Relaxed structures from a DFT study of Y on Ga's site at the extrinsic stacking fault on (0001) in GaN (P63mc)

They can include metastable forms and reference structures, such as a clean host or a free molecule. Learned potentials proposed many of the starting structures, and made any amorphous part.

A guest at one site (Ga131N132Y), relaxed in r2SCAN:
264
Lattice="9.551 -5.5143 0 0 11.0286 0 0 0 28.5262" pbc="T T T"
Ga 4.776 -2.758 0.004
Ga 7.96 -2.757 0.001
Ga 0 0 -0.001
Ga 3.184 -0.001 0.001
Ga 6.368 0 0.003
Ga 1.592 2.757 0.001
Ga 4.776 2.757 0.004
Ga 7.959 2.757 0.001
Ga 0 5.514 0.004
Ga 3.184 5.514 0.003
Ga 6.368 5.513 0.001
Ga 1.593 8.271 0.001
N 0 0 1.949
N 4.776 -2.757 1.952
N 7.96 -2.757 1.95
N 3.184 -0.001 1.95
N 6.368 0 1.951
N 1.592 2.757 1.95
N 4.776 2.757 1.952
N 7.959 2.757 1.95
N 0 5.514 1.952
N 3.184 5.514 1.951
N 6.368 5.514 1.95
N 1.592 8.271 1.95
Ga 6.368 -3.677 2.589
Ga 1.592 -0.919 2.589
Ga 4.776 -0.919 2.59
Ga 7.959 -0.92 2.59
Ga 0 1.838 2.589
Ga 3.184 1.838 2.589
Ga 6.368 1.838 2.59
Ga 1.592 4.595 2.59
Ga 4.776 4.595 2.59
Ga 7.96 4.595 2.589
Ga 0 7.352 2.589
Ga 3.184 7.352 2.59
N 6.368 -3.677 4.539
N 1.592 -0.919 4.538
N 4.776 -0.919 4.539
N 7.959 -0.919 4.539
N 0 1.838 4.538
N 3.184 1.838 4.539
N 6.368 1.838 4.539
N 1.592 4.595 4.539
N 4.776 4.595 4.539
N 7.96 4.595 4.538
N 0 7.352 4.539
N 3.184 7.352 4.539
Ga 4.776 -2.758 5.178
Ga 7.96 -2.757 5.177
Ga 0 0 5.177
Ga 3.184 -0.001 5.177
Ga 6.368 0 5.178
Ga 1.592 2.757 5.177
Ga 4.776 2.757 5.178
Ga 7.959 2.757 5.177
Ga 0 5.514 5.178
Ga 3.184 5.514 5.178
Ga 6.368 5.514 5.177
Ga 1.592 8.271 5.177
N 4.776 -2.758 7.127
N 7.96 -2.757 7.126
N 0 0 7.126
N 3.184 -0.001 7.126
N 6.368 0 7.127
N 1.592 2.757 7.126
N 4.776 2.757 7.127
N 7.959 2.757 7.126
N 0 5.514 7.127
N 3.184 5.514 7.127
N 6.367 5.513 7.126
N 1.593 8.271 7.126
Ga 6.369 -3.677 7.763
Ga 1.592 -0.919 7.765
Ga 4.776 -0.919 7.766
Ga 7.959 -0.919 7.766
Ga 0 1.838 7.765
Ga 3.183 1.837 7.763
Ga 6.367 1.837 7.766
Ga 1.592 4.595 7.766
Ga 4.775 4.595 7.766
Ga 7.96 4.595 7.765
Ga 0 7.353 7.763
Ga 3.184 7.352 7.766
N 6.37 -3.678 9.711
N 1.592 -0.919 9.714
N 4.777 -0.92 9.717
N 7.959 -0.918 9.717
N 0 1.838 9.714
N 3.181 1.836 9.711
N 6.367 1.837 9.717
N 1.592 4.596 9.717
N 4.775 4.594 9.717
N 7.96 4.595 9.714
N 0 7.355 9.711
N 3.185 7.351 9.717
Ga 4.781 -2.76 10.349
Ga 4.771 2.754 10.349
Ga 0 5.519 10.349
Ga 7.96 -2.758 10.351
Ga 0 0 10.352
Ga 3.184 0 10.351
Ga 6.368 0 10.358
Ga 1.592 2.756 10.351
Ga 7.96 2.757 10.351
Ga 3.184 5.514 10.358
Ga 6.368 5.514 10.351
Ga 1.592 8.271 10.351
N 4.788 -2.765 12.298
N 7.962 -2.758 12.302
N 0 -0.001 12.304
N 3.183 -0.003 12.302
N 6.368 -0.001 12.312
N 4.764 2.75 12.298
N 1.59 2.757 12.302
N 7.958 2.759 12.302
N 0 5.528 12.298
N 3.184 5.514 12.312
N 6.369 5.512 12.302
N 1.593 8.273 12.302
Ga 7.96 -4.596 12.944
Ga 3.197 -1.846 12.927
Ga 6.373 -1.841 12.95
Ga 1.592 0.918 12.944
Ga 4.771 0.915 12.95
Ga 7.959 0.924 12.95
Ga 0 3.691 12.927
Ga 3.179 3.673 12.95
Ga 6.355 3.668 12.927
Ga 1.593 6.439 12.95
Ga 4.781 6.429 12.95
Ga 0 9.191 12.944
N 7.965 -4.599 14.9
N 3.217 -1.858 14.866
N 6.381 -1.843 14.904
N 1.587 0.916 14.9
N 4.765 0.91 14.904
N 7.957 0.932 14.904
N 0 3.714 14.866
N 3.171 3.671 14.904
N 6.335 3.657 14.866
N 1.595 6.446 14.904
N 4.786 6.424 14.904
N 0 9.196 14.9
Ga 1.635 -0.944 15.502
Ga 4.787 -0.93 15.543
Ga 7.963 -0.905 15.543
Ga 6.353 1.833 15.543
Ga 0 1.887 15.502
Ga 1.589 4.61 15.543
Ga 4.765 4.585 15.543
Ga 7.917 4.57 15.502
Ga 3.198 7.347 15.543
Ga 6.376 -3.682 15.551
Ga 3.176 1.833 15.551
Ga 0 7.361 15.551
N 1.775 -1.025 17.423
N 0 2.049 17.423
N 7.776 4.489 17.423
N 6.382 -3.685 17.51
N 4.818 -0.938 17.498
N 7.954 -0.874 17.498
N 3.169 1.829 17.51
N 6.331 1.81 17.498
N 1.597 4.64 17.498
N 4.734 4.576 17.498
N 3.221 7.325 17.498
N 0 7.369 17.51
Ga 7.949 -2.696 18.141
Ga 3.243 -0.022 18.141
Ga 7.911 2.716 18.141
Ga 1.603 2.818 18.14
Ga 6.309 5.492 18.14
Ga 1.64 8.231 18.141
Ga 4.79 -2.766 18.151
Y 0 -0.001 18.154
Ga 6.368 -0.001 18.154
Ga 4.762 2.749 18.151
Ga 0 5.53 18.151
Ga 3.184 5.514 18.154
N 4.779 -2.759 20.106
N 7.963 -2.755 20.103
N 3.184 -0.005 20.103
N 6.368 -0.001 20.108
N 1.588 2.759 20.103
N 4.773 2.755 20.106
N 7.955 2.759 20.103
N 0 5.517 20.106
N 3.184 5.514 20.108
N 6.367 5.509 20.103
N 1.596 8.273 20.103
N 0 -0.001 20.337
Ga 6.372 -3.679 20.746
Ga 3.18 1.835 20.746
Ga 0 7.356 20.746
Ga 1.616 -0.934 20.81
Ga 4.779 -0.922 20.752
Ga 7.96 -0.915 20.752
Ga 6.364 1.836 20.752
Ga 0 1.866 20.81
Ga 1.592 4.599 20.752
Ga 4.772 4.592 20.752
Ga 7.935 4.581 20.81
Ga 3.188 7.35 20.752
N 6.37 -3.678 22.702
N 1.611 -0.93 22.748
N 4.778 -0.92 22.703
N 7.959 -0.917 22.703
N 3.182 1.836 22.702
N 6.366 1.836 22.703
N 0 1.859 22.748
N 1.593 4.597 22.703
N 4.773 4.594 22.703
N 7.941 4.584 22.748
N 0 7.355 22.702
N 3.186 7.35 22.703
Ga 4.777 -2.758 23.344
Ga 0 -0.001 23.339
Ga 6.368 -0.001 23.345
Ga 4.775 2.756 23.344
Ga 0 5.515 23.344
Ga 3.184 5.514 23.345
Ga 7.952 -2.75 23.361
Ga 3.195 0.002 23.361
Ga 7.956 2.746 23.361
Ga 1.6 2.764 23.361
Ga 6.357 5.516 23.361
Ga 1.595 8.26 23.361
N 4.775 -2.757 25.295
N 7.955 -2.755 25.307
N 0 -0.001 25.297
N 3.189 0.002 25.307
N 6.368 -0.001 25.296
N 1.597 2.759 25.307
N 4.777 2.757 25.295
N 7.96 2.751 25.307
N 0 5.513 25.295
N 3.184 5.514 25.296
N 6.363 5.517 25.307
N 1.592 8.266 25.307
Ga 6.365 -3.675 25.944
Ga 1.592 -0.919 25.936
Ga 4.778 -0.921 25.94
Ga 7.959 -0.917 25.94
Ga 0 1.837 25.936
Ga 3.187 1.839 25.944
Ga 6.366 1.836 25.94
Ga 1.592 4.597 25.94
Ga 4.774 4.594 25.94
Ga 7.96 4.595 25.936
Ga 0 7.348 25.944
Ga 3.186 7.35 25.94
N 6.367 -3.676 27.891
N 1.593 -0.92 27.887
N 4.777 -0.92 27.889
N 7.96 -0.918 27.889
N 0 1.838 27.887
N 3.185 1.838 27.891
N 6.366 1.837 27.889
N 1.592 4.596 27.889
N 4.775 4.594 27.889
N 7.959 4.595 27.887
N 0 7.351 27.891
N 3.185 7.351 27.889

A guest at one site (Ga131N132Y), relaxed in r2SCAN:
264
Lattice="9.551 -5.5143 0 0 11.0286 0 0 0 28.5262" pbc="T T T"
Ga 7.956 -2.754 0.004
Ga 0.003 0.001 -0.002
Ga 3.184 -0.021 0.047
Ga 6.365 0.001 -0.002
Ga 9.547 0.001 0.004
Ga 1.574 2.767 0.047
Ga 4.794 2.767 0.047
Ga 7.963 2.76 0.004
Ga 3.184 5.511 -0.002
Ga 6.372 5.515 0.004
Ga 1.594 8.266 0.004
Ga 4.775 8.266 0.004
N 7.958 -2.756 1.955
N 0.002 0.001 1.952
N 3.184 -0.019 1.989
N 6.366 0.001 1.952
N 9.549 0.001 1.955
N 1.576 2.766 1.989
N 4.792 2.766 1.989
N 7.962 2.758 1.955
N 3.184 5.512 1.953
N 6.37 5.515 1.955
N 1.592 8.269 1.955
N 4.776 8.269 1.955
Ga 6.368 -3.676 2.596
Ga 9.543 -3.678 2.608
Ga 4.782 -0.925 2.608
Ga 7.958 -0.918 2.596
Ga 3.184 1.838 2.588
Ga 6.376 1.836 2.608
Ga 1.59 4.603 2.608
Ga 4.779 4.603 2.608
Ga 7.961 4.596 2.596
Ga 0.001 7.352 2.596
Ga 3.184 7.351 2.596
Ga 1.587 10.103 2.608
N 6.368 -3.676 4.547
N 7.96 -0.919 4.547
N 3.184 1.838 4.545
N 7.959 4.595 4.547
N 0 7.353 4.547
N 3.184 7.353 4.547
N 9.548 -3.678 4.555
N 4.78 -0.921 4.555
N 6.371 1.836 4.555
N 1.592 4.6 4.555
N 4.776 4.6 4.555
N 1.588 10.108 4.555
Ga 7.958 -2.756 5.19
Ga 3.184 0.001 5.185
Ga 6.37 -0.001 5.193
Ga 9.55 0.001 5.19
Ga 1.593 2.757 5.186
Ga 4.775 2.757 5.185
Ga 7.961 2.758 5.19
Ga 3.184 5.517 5.193
Ga 6.369 5.516 5.19
Ga 9.549 5.513 5.193
Ga 1.592 8.27 5.19
Ga 4.776 8.27 5.19
N 4.776 -2.758 7.139
N 7.958 -2.756 7.139
N 0 0 7.141
N 3.184 0 7.137
N 6.368 0 7.141
N 1.592 2.758 7.137
N 4.776 2.758 7.137
N 7.96 2.758 7.139
N -0.001 5.515 7.139
N 3.184 5.515 7.141
N 6.369 5.515 7.139
N 1.592 8.271 7.139
Ga 6.368 -3.676 7.779
Ga 1.593 -0.919 7.777
Ga 4.775 -0.919 7.777
Ga 7.959 -0.919 7.78
Ga 0 1.839 7.777
Ga 3.184 1.838 7.776
Ga 6.367 1.839 7.777
Ga 1.592 4.595 7.777
Ga 4.776 4.595 7.777
Ga 7.959 4.596 7.78
Ga 0 7.353 7.779
Ga 3.184 7.353 7.78
N 6.367 -3.676 9.729
N 1.592 -0.919 9.728
N 4.775 -0.919 9.728
N 7.959 -0.919 9.729
N 0 1.839 9.728
N 3.184 1.838 9.727
N 6.367 1.839 9.728
N 1.592 4.595 9.728
N 4.776 4.595 9.728
N 7.959 4.596 9.729
N 0 7.353 9.729
N 3.184 7.353 9.729
Ga 4.776 -2.757 10.366
Ga 7.959 -2.757 10.366
Ga 0.001 0.001 10.365
Ga 3.184 0.001 10.365
Ga 6.367 0.001 10.365
Ga 1.592 2.757 10.365
Ga 4.775 2.757 10.365
Ga 7.959 2.757 10.366
Ga 0 5.514 10.366
Ga 3.184 5.514 10.365
Ga 6.367 5.514 10.366
Ga 1.592 8.272 10.366
N 4.775 -2.758 12.317
N 7.959 -2.757 12.317
N 0.001 0 12.317
N 3.184 0 12.317
N 6.367 0 12.317
N 1.592 2.757 12.317
N 4.775 2.757 12.317
N 7.96 2.758 12.317
N 0 5.514 12.317
N 3.184 5.514 12.317
N 6.368 5.514 12.317
N 1.592 8.271 12.317
Ga 7.96 -4.595 12.957
Ga 3.184 -1.838 12.957
Ga 6.367 -1.838 12.957
Ga 1.592 0.919 12.959
Ga 4.775 0.919 12.959
Ga 7.959 0.92 12.957
Ga 0 3.676 12.957
Ga 3.184 3.676 12.959
Ga 6.367 3.676 12.957
Ga 1.592 6.433 12.957
Ga 4.776 6.433 12.957
Ga 0.001 9.191 12.957
N 7.961 -4.594 14.909
N 3.184 -1.838 14.909
N 6.366 -1.838 14.909
N 1.593 0.919 14.911
N 4.775 0.919 14.911
N 7.958 0.92 14.909
N 0 3.676 14.909
N 3.184 3.675 14.911
N 6.367 3.676 14.909
N 1.592 6.432 14.909
N 4.776 6.432 14.909
N 0.002 9.191 14.909
Ga 6.367 -3.676 15.547
Ga 7.959 -0.919 15.546
Ga 7.96 4.595 15.546
Ga 0 7.352 15.547
Ga 3.184 7.352 15.546
Ga 1.593 -0.919 15.551
Ga 4.774 -0.919 15.551
Ga 0.001 1.839 15.551
Ga 3.184 1.838 15.553
Ga 6.366 1.839 15.551
Ga 1.592 4.594 15.551
Ga 4.776 4.594 15.551
N 6.368 -3.676 17.497
N 1.595 -0.919 17.503
N 4.773 -0.919 17.503
N 7.959 -0.919 17.495
N 0.002 1.84 17.503
N 3.184 1.838 17.506
N 6.366 1.84 17.503
N 1.591 4.592 17.503
N 4.776 4.592 17.503
N 7.96 4.595 17.495
N 0 7.352 17.497
N 3.184 7.352 17.495
Ga 7.958 -2.756 18.139
Ga 6.369 -0.001 18.138
Ga 9.549 0 18.139
Ga 7.961 2.759 18.139
Ga 3.184 5.515 18.138
Ga 6.37 5.514 18.139
Ga 9.55 5.513 18.138
Ga 1.593 8.269 18.139
Ga 4.775 8.269 18.139
Ga 3.184 0.003 18.152
Ga 1.595 2.755 18.152
Ga 4.773 2.755 18.152
N 7.956 -2.755 20.087
N 3.184 0.003 20.108
N 6.371 -0.003 20.085
N 9.547 0.001 20.087
N 1.595 2.755 20.108
N 4.773 2.755 20.108
N 7.963 2.76 20.087
N 3.184 5.518 20.085
N 6.372 5.515 20.087
N 9.548 5.512 20.085
N 1.593 8.267 20.087
N 4.775 8.267 20.087
Ga 6.368 -3.677 20.73
Ga 9.542 -3.681 20.723
Ga 4.785 -0.926 20.723
Ga 7.96 -0.92 20.734
Ga 6.377 1.833 20.723
Ga 1.591 4.605 20.723
Ga 4.777 4.605 20.723
Ga 7.959 4.594 20.734
Ga 0 7.352 20.73
Ga 3.184 7.353 20.734
Ga 1.584 10.103 20.723
Ga 3.184 1.838 20.768
N 6.368 -3.677 22.677
N 9.528 -3.685 22.666
N 4.795 -0.935 22.666
N 7.96 -0.92 22.686
N 6.391 1.829 22.666
N 1.588 4.619 22.666
N 4.78 4.619 22.666
N 7.959 4.595 22.686
N 0.001 7.352 22.677
N 3.184 7.353 22.686
N 1.573 10.093 22.666
N 3.184 1.838 22.755
Ga 7.949 -2.755 23.328
Ga 3.184 -0.064 23.292
Ga 0.001 0 23.327
Ga 6.368 0 23.327
Ga 9.544 0.008 23.328
Ga 1.537 2.789 23.292
Ga 4.831 2.789 23.292
Ga 7.971 2.759 23.328
Ga 3.184 5.514 23.327
Ga 6.375 5.522 23.328
Ga 1.589 8.261 23.328
Ga 4.78 8.261 23.328
N 3.184 -0.236 25.205
N 1.388 2.875 25.206
N 4.98 2.875 25.205
N 7.914 -2.741 25.279
N 0.016 0.008 25.284
N 6.353 0.008 25.284
N 9.514 0.031 25.279
N 8.006 2.773 25.279
N 3.184 5.497 25.284
N 6.405 5.546 25.279
N 1.584 8.223 25.279
N 4.785 8.223 25.279
Ga 6.368 -3.677 25.938
Ga 9.488 -3.657 25.922
Ga 4.792 -0.985 25.922
Ga 7.948 -0.913 25.925
Y 3.184 1.838 25.872
Ga 6.432 1.857 25.922
Ga 1.544 4.641 25.922
Ga 4.825 4.641 25.922
Ga 7.972 4.602 25.925
Ga 3.184 7.338 25.925
Ga 0.001 7.352 25.938
Ga 1.577 10.044 25.922
N 6.368 -3.677 27.89
N 9.549 -3.673 27.882
N 4.775 -0.924 27.882
N 7.957 -0.918 27.881
N 6.371 1.841 27.882
N 1.588 4.596 27.882
N 4.781 4.596 27.882
N 7.962 4.596 27.881
N 3.184 7.349 27.881
N 0.001 7.352 27.89
N 1.594 10.105 27.882
N 3.184 1.838 28.071

A guest at one site (Ga131N132Y), relaxed in r2SCAN:
264
Lattice="9.551 -5.5143 0 0 11.0286 0 0 0 28.5262" pbc="T T T"
Ga 6.368 0 0.004
Ga 3.184 5.514 0.004
N 4.779 -2.759 1.947
N 7.961 -2.753 1.948
N 3.187 -0.003 1.948
N 1.591 2.761 1.948
N 4.774 2.756 1.947
N 7.956 2.756 1.948
N 0.001 5.517 1.947
N 6.365 5.511 1.948
N 1.597 8.27 1.948
N 6.368 0 1.956
N 3.184 5.514 1.956
N 0.001 0 2.137
Ga 6.371 -3.678 2.59
Ga 1.611 -0.93 2.64
Ga 4.78 -0.922 2.597
Ga 7.961 -0.914 2.597
Ga 3.182 1.836 2.59
Ga 6.364 1.837 2.597
Ga 0.001 1.859 2.64
Ga 1.592 4.6 2.597
Ga 4.773 4.592 2.597
Ga 7.942 4.585 2.64
Ga 0.001 7.355 2.591
Ga 3.189 7.351 2.597
N 6.37 -3.677 4.545
N 4.778 -0.92 4.548
N 7.96 -0.916 4.548
N 3.183 1.837 4.545
N 6.366 1.837 4.548
N 1.593 4.598 4.548
N 4.774 4.594 4.548
N 0.001 7.355 4.545
N 3.187 7.351 4.548
N 1.608 -0.928 4.581
N 0.001 1.857 4.581
N 7.944 4.586 4.581
Ga 4.778 -2.758 5.189
Ga 7.954 -2.751 5.2
Ga 0.001 0 5.18
Ga 3.193 0.002 5.201
Ga 6.368 0 5.189
Ga 7.957 2.749 5.201
Ga 1.598 2.763 5.2
Ga 4.775 2.756 5.189
Ga 0.001 5.516 5.189
Ga 3.184 5.514 5.189
Ga 6.36 5.516 5.201
Ga 1.595 8.263 5.201
N 4.776 -2.757 7.139
N 7.956 -2.755 7.148
N 0.001 0 7.138
N 3.188 0.002 7.148
N 6.368 0 7.139
N 1.596 2.759 7.148
N 4.777 2.757 7.139
N 7.96 2.753 7.148
N 0.001 5.514 7.139
N 3.184 5.514 7.139
N 6.364 5.517 7.148
N 1.592 8.267 7.148
Ga 6.366 -3.675 7.786
Ga 1.592 -0.919 7.778
Ga 4.778 -0.92 7.783
Ga 7.96 -0.917 7.783
Ga 0.001 1.837 7.778
Ga 3.187 1.839 7.786
Ga 6.367 1.837 7.783
Ga 1.593 4.597 7.783
Ga 4.774 4.595 7.783
Ga 7.961 4.596 7.778
Ga 0.001 7.35 7.786
Ga 3.186 7.351 7.783
N 6.367 -3.676 9.734
N 1.593 -0.919 9.73
N 4.777 -0.92 9.732
N 7.96 -0.918 9.732
N 0.001 1.838 9.73
N 3.185 1.838 9.734
N 6.367 1.838 9.732
N 1.592 4.596 9.732
N 4.775 4.595 9.732
N 7.96 4.595 9.73
N 0.001 7.352 9.734
N 3.185 7.352 9.732
Ga 4.776 -2.757 10.371
Ga 7.96 -2.757 10.369
Ga 0.001 0 10.367
Ga 3.184 -0.001 10.369
Ga 6.368 0 10.371
Ga 1.592 2.757 10.369
Ga 4.776 2.757 10.371
Ga 7.959 2.758 10.369
Ga 0.001 5.514 10.371
Ga 3.184 5.514 10.371
Ga 6.368 5.514 10.369
Ga 1.593 8.272 10.369
N 4.776 -2.757 12.322
N 7.96 -2.757 12.321
N 0.001 0 12.32
N 3.184 0 12.321
N 6.368 0 12.322
N 1.592 2.757 12.321
N 4.776 2.757 12.322
N 7.96 2.757 12.321
N 0.001 5.514 12.322
N 3.184 5.514 12.322
N 6.368 5.514 12.321
N 1.593 8.271 12.321
Ga 7.96 -4.595 12.961
Ga 3.184 -1.838 12.962
Ga 6.368 -1.838 12.962
Ga 1.592 0.919 12.961
Ga 4.776 0.919 12.962
Ga 7.96 0.919 12.962
Ga 0.001 3.676 12.962
Ga 3.184 3.676 12.962
Ga 6.368 3.676 12.962
Ga 1.592 6.434 12.962
Ga 4.776 6.433 12.962
Ga 0.001 9.191 12.961
N 7.96 -4.595 14.913
N 3.184 -1.838 14.913
N 6.368 -1.838 14.913
N 1.592 0.919 14.913
N 4.776 0.919 14.913
N 7.96 0.919 14.913
N 0.001 3.675 14.913
N 3.185 3.676 14.913
N 6.369 3.677 14.913
N 1.592 6.433 14.913
N 4.776 6.434 14.913
N 0.001 9.191 14.913
Ga 6.368 -3.677 15.553
Ga 1.592 -0.919 15.554
Ga 4.776 -0.919 15.552
Ga 7.96 -0.92 15.552
Ga 0.001 1.837 15.553
Ga 3.184 1.838 15.553
Ga 6.368 1.838 15.552
Ga 1.592 4.595 15.552
Ga 4.777 4.596 15.552
Ga 7.96 4.595 15.553
Ga 0.001 7.353 15.553
Ga 3.184 7.353 15.552
N 6.369 -3.677 17.505
N 1.591 -0.919 17.505
N 4.775 -0.919 17.503
N 7.96 -0.92 17.503
N 0.001 1.837 17.505
N 3.183 1.837 17.505
N 6.369 1.838 17.503
N 1.592 4.594 17.503
N 4.777 4.596 17.503
N 7.961 4.596 17.505
N 0.001 7.354 17.505
N 3.183 7.353 17.503
Ga 4.776 -2.757 18.143
Ga 7.961 -2.758 18.148
Ga 0.001 0 18.15
Ga 3.183 -0.001 18.148
Ga 6.368 0 18.143
Ga 1.591 2.756 18.148
Ga 4.776 2.757 18.143
Ga 7.96 2.759 18.148
Ga 0.001 5.514 18.143
Ga 3.184 5.514 18.143
Ga 6.369 5.513 18.148
Ga 1.592 8.273 18.148
N 4.776 -2.757 20.09
N 7.962 -2.758 20.098
N 0.001 0 20.1
N 3.182 -0.002 20.098
N 6.368 0 20.092
N 1.59 2.756 20.098
N 4.776 2.757 20.09
N 7.959 2.76 20.098
N 0.001 5.514 20.09
N 3.184 5.514 20.092
N 6.37 5.512 20.098
N 1.593 8.274 20.098
Ga 6.367 -3.676 20.73
Ga 1.59 -0.918 20.744
Ga 4.777 -0.921 20.731
Ga 7.961 -0.917 20.731
Ga 0.001 1.835 20.744
Ga 3.186 1.839 20.73
Ga 6.366 1.838 20.731
Ga 1.592 4.597 20.731
Ga 4.775 4.594 20.731
Ga 7.962 4.597 20.744
Ga 0.001 7.351 20.73
Ga 3.186 7.352 20.731
N 6.364 -3.674 22.677
N 1.589 -0.917 22.7
N 4.779 -0.922 22.679
N 7.961 -0.915 22.679
N 0.001 1.834 22.7
N 3.188 1.84 22.677
N 6.364 1.837 22.679
N 1.592 4.599 22.679
N 4.773 4.592 22.679
N 7.963 4.597 22.7
N 0.001 7.348 22.677
N 3.188 7.351 22.679
Ga 4.775 -2.757 23.326
Ga 7.951 -2.751 23.315
Ga 3.194 0.004 23.315
Ga 6.368 0 23.322
Ga 7.959 2.746 23.315
Ga 1.601 2.763 23.315
Ga 4.777 2.757 23.326
Ga 0.001 5.513 23.326
Ga 3.184 5.514 23.322
Ga 6.358 5.519 23.315
Ga 1.593 8.261 23.315
Ga 0.001 0 23.36
N 4.776 -2.757 25.278
N 7.941 -2.742 25.258
N 0.001 0 25.347
N 3.208 0.009 25.258
N 6.368 0 25.269
N 7.956 2.733 25.258
N 1.612 2.773 25.258
N 4.777 2.757 25.278
N 0.001 5.513 25.278
N 3.184 5.514 25.269
N 6.345 5.523 25.258
N 1.597 8.247 25.258
Ga 6.368 -3.676 25.919
Ga 1.648 -0.951 25.884
Ga 4.787 -0.921 25.92
Ga 7.956 -0.909 25.92
Ga 3.184 1.838 25.919
Ga 6.361 1.83 25.92
Ga 0.001 1.902 25.884
Ga 1.596 4.606 25.92
Ga 4.765 4.593 25.92
Ga 7.905 4.563 25.884
Ga 3.192 7.344 25.92
Ga 0.001 7.353 25.919
N 1.797 -1.037 27.798
N 0.001 2.074 27.798
N 7.755 4.477 27.798
N 6.383 -3.685 27.877
N 4.823 -0.935 27.872
N 7.951 -0.871 27.872
N 3.17 1.829 27.877
N 6.331 1.806 27.872
N 1.602 4.643 27.872
N 4.73 4.579 27.872
N 3.222 7.32 27.872
N 0.001 7.37 27.877
Ga 4.788 -2.764 28.517
Ga 7.945 -2.692 28.515
Y 0.001 0 28.464
Ga 3.249 -0.019 28.515
Ga 7.911 2.711 28.515
Ga 1.608 2.822 28.515
Ga 4.764 2.75 28.517
Ga 0.001 5.528 28.517
Ga 6.304 5.495 28.515
Ga 1.641 8.225 28.515
